Relaxed surfaces of Co21Al2B6 (Fm-3m)

Miller indices refer to the conventional cell with roughly a = 10.4 Å. A slab's termination, or an adsorbate's site, needn't be the most stable one. Unless it was free, the lattice is the bulk crystal's, which may come from another functional.

A (111) slab (4 Al, 12 B and 42 Co atoms, net moment 47.7 μB), relaxed in RPBE with the first 41 atoms held:
58
Lattice="7.4429 0 0 -3.7214 6.4457 0 0 0 25.2785" pbc="T T F"
Co 0 0 5.809
Co -1.237 2.159 5.848
Co 1.237 2.159 5.848
Co -2.47 4.295 5.848
Co 2.47 4.295 5.848
Co -1.233 6.438 5.848
Co 1.233 6.438 5.848
Co 3.721 2.149 6.492
Al 0 4.297 6.985
B 2.066 1.193 7.463
B 5.377 1.193 7.463
B 3.721 4.061 7.463
Co 0 1.44 7.836
Co -2.474 5.726 7.836
Co 2.474 5.726 7.836
Co 3.721 0.102 8.052
Co 1.949 3.172 8.052
Co 5.494 3.172 8.052
Co 1.972 1.138 9.513
Co 5.471 1.138 9.513
Co 3.721 4.169 9.513
Co 0 2.846 9.785
Co -1.257 5.023 9.785
Co 1.257 5.023 9.785
B 3.721 0.232 10.154
B 2.061 3.107 10.154
B 5.382 3.107 10.154
Al 0 0 10.318
Co 3.721 2.149 10.941
Co 2.465 0.028 11.837
Co 4.978 0.028 11.837
Co 1.257 2.12 11.837
Co 6.186 2.12 11.837
Co 0 4.297 11.837
Co 2.513 4.297 11.837
Co 4.929 4.297 11.837
Co 0 0 12.733
Al 3.721 2.149 13.356
B 0 1.917 13.52
B -2.061 5.487 13.52
B 2.061 5.487 13.52
Co -1.28 3.558 13.892
Co 1.28 3.558 13.892
Co 0 5.775 13.892
Co 1.769 1.021 14.152
Co 5.674 1.021 14.152
Co 3.721 4.403 14.152
Co 0 1.974 15.593
Co -2.011 5.458 15.593
Co 2.011 5.458 15.593
Co 3.721 0.693 15.87
Co 2.461 2.876 15.87
Co 4.982 2.876 15.87
Al 0 4.297 16.084
B 1.673 0.966 16.185
B 5.77 0.966 16.185
B 3.721 4.514 16.185
Co 0 0 16.947

A (111) slab with H added as an adsorbate (4 Al, 12 B, 42 Co and 1 H atoms, net moment 48.1 μB), relaxed in RPBE with the first 40 atoms held:
59
Lattice="7.4429 0 0 -3.7214 6.4457 0 0 0 25.2785" pbc="T T F"
Co 0 0 5.835
B 1.674 0.967 6.597
B 5.769 0.967 6.597
B 3.721 4.513 6.597
Al 0 4.297 6.681
Co 3.721 0.692 6.916
Co 2.46 2.877 6.916
Co 4.983 2.877 6.916
Co 0 1.976 7.186
Co -2.01 5.458 7.186
Co 2.01 5.458 7.186
Co 1.768 1.021 8.628
Co 5.674 1.021 8.628
Co 3.721 4.404 8.628
Co -1.257 3.572 8.889
Co 1.257 3.572 8.889
Co 0 5.748 8.889
B 0 1.917 9.258
B -2.061 5.487 9.258
B 2.061 5.487 9.258
Al 3.721 2.149 9.422
Co 0 0 10.046
Co 2.465 0.028 10.941
Co 4.978 0.028 10.941
Co 1.257 2.12 10.941
Co 6.186 2.12 10.941
Co 0 4.297 10.941
Co 2.513 4.297 10.941
Co 4.929 4.297 10.941
Co 3.721 2.149 11.837
Al 0 0 12.461
B 3.721 0.232 12.624
B 2.061 3.107 12.624
B 5.382 3.107 12.624
Co 0 2.846 12.994
Co -1.257 5.023 12.994
Co 1.257 5.023 12.994
Co 1.972 1.138 13.266
Co 5.471 1.138 13.266
Co 3.721 4.169 13.266
Co 3.722 0.101 14.727
Co 1.935 3.18 14.724
Co 5.495 3.172 14.727
Co 0.006 1.436 14.95
Co -2.475 5.726 14.938
Co 2.481 5.723 14.95
B 2.075 1.197 15.314
B 5.377 1.193 15.313
B 3.722 4.05 15.314
Al -0.022 4.31 15.816
Co 3.723 2.147 16.276
Co 2.489 0.014 16.941
Co -1.238 2.15 16.927
Co 1.229 2.18 16.921
Co 2.448 4.292 16.921
Co 4.954 4.283 16.941
Co 1.24 6.442 16.927
Co -3.715 6.442 17.021
H -2.378 5.67 17.995

A (111) slab with H added as an adsorbate (4 Al, 12 B, 42 Co and 1 H atoms, net moment 47.4 μB), relaxed in RPBE with the first 40 atoms held:
59
Lattice="7.4429 0 0 -3.7214 6.4457 0 0 0 25.2785" pbc="T T F"
Co 0 0 5.835
B 1.674 0.967 6.597
B 5.769 0.967 6.597
B 3.721 4.513 6.597
Al 0 4.297 6.681
Co 3.721 0.692 6.916
Co 2.46 2.877 6.916
Co 4.983 2.877 6.916
Co 0 1.976 7.186
Co -2.01 5.458 7.186
Co 2.01 5.458 7.186
Co 1.768 1.021 8.628
Co 5.674 1.021 8.628
Co 3.721 4.404 8.628
Co -1.257 3.572 8.889
Co 1.257 3.572 8.889
Co 0 5.748 8.889
B 0 1.917 9.258
B -2.061 5.487 9.258
B 2.061 5.487 9.258
Al 3.721 2.149 9.422
Co 0 0 10.046
Co 2.465 0.028 10.941
Co 4.978 0.028 10.941
Co 1.257 2.12 10.941
Co 6.186 2.12 10.941
Co 0 4.297 10.941
Co 2.513 4.297 10.941
Co 4.929 4.297 10.941
Co 3.721 2.149 11.837
Al 0 0 12.461
B 3.721 0.232 12.624
B 2.061 3.107 12.624
B 5.382 3.107 12.624
Co 0 2.846 12.994
Co -1.257 5.023 12.994
Co 1.257 5.023 12.994
Co 1.972 1.138 13.266
Co 5.471 1.138 13.266
Co 3.721 4.169 13.266
Co 3.723 0.107 14.728
Co 1.954 3.171 14.728
Co 5.492 3.171 14.718
Co 0.002 1.444 14.947
Co -2.469 5.726 14.947
Co 2.476 5.727 14.937
B 2.082 1.202 15.318
B 5.375 1.191 15.319
B 3.72 4.06 15.319
Al -0.008 4.292 15.795
Co 3.723 2.149 16.32
Co 6.201 2.139 16.93
Co 1.223 2.15 16.924
Co 2.439 4.306 16.928
Co 4.952 4.3 16.93
Co -1.248 6.43 16.923
Co 1.227 6.405 16.928
Co 3.716 6.443 16.961
H 4.731 2.732 17.659

A (111) slab with H added as an adsorbate (4 Al, 12 B, 42 Co and 1 H atoms, net moment 48.1 μB), relaxed in RPBE with the first 41 atoms held:
59
Lattice="7.4429 0 0 -3.7214 6.4457 0 0 0 25.2785" pbc="T T F"
Co 0 0 5.809
Co -1.237 2.159 5.848
Co 1.237 2.159 5.848
Co -2.47 4.295 5.848
Co 2.47 4.295 5.848
Co -1.233 6.438 5.848
Co 1.233 6.438 5.848
Co 3.721 2.149 6.492
Al 0 4.297 6.985
B 2.066 1.193 7.463
B 5.377 1.193 7.463
B 3.721 4.061 7.463
Co 0 1.44 7.836
Co -2.474 5.726 7.836
Co 2.474 5.726 7.836
Co 3.721 0.102 8.052
Co 1.949 3.172 8.052
Co 5.494 3.172 8.052
Co 1.972 1.138 9.513
Co 5.471 1.138 9.513
Co 3.721 4.169 9.513
Co 0 2.846 9.785
Co -1.257 5.023 9.785
Co 1.257 5.023 9.785
B 3.721 0.232 10.154
B 2.061 3.107 10.154
B 5.382 3.107 10.154
Al 0 0 10.318
Co 3.721 2.149 10.941
Co 2.465 0.028 11.837
Co 4.978 0.028 11.837
Co 1.257 2.12 11.837
Co 6.186 2.12 11.837
Co 0 4.297 11.837
Co 2.513 4.297 11.837
Co 4.929 4.297 11.837
Co 0 0 12.733
Al 3.721 2.149 13.356
B 0 1.917 13.52
B -2.061 5.487 13.52
B 2.061 5.487 13.52
Co -1.29 3.553 13.899
Co 1.29 3.553 13.899
Co 0 5.786 13.899
Co 1.77 1.022 14.147
Co 5.673 1.022 14.147
Co 3.721 4.402 14.147
Co 0 1.982 15.581
Co -2.005 5.455 15.581
Co 2.005 5.455 15.581
Co 3.721 0.687 15.932
Co 2.456 2.879 15.932
Co 4.987 2.879 15.932
Al 0 4.297 16.091
B 1.646 0.95 16.171
B 5.797 0.95 16.171
B 3.721 4.546 16.171
H 3.721 2.149 16.868
Co 0 0 16.955
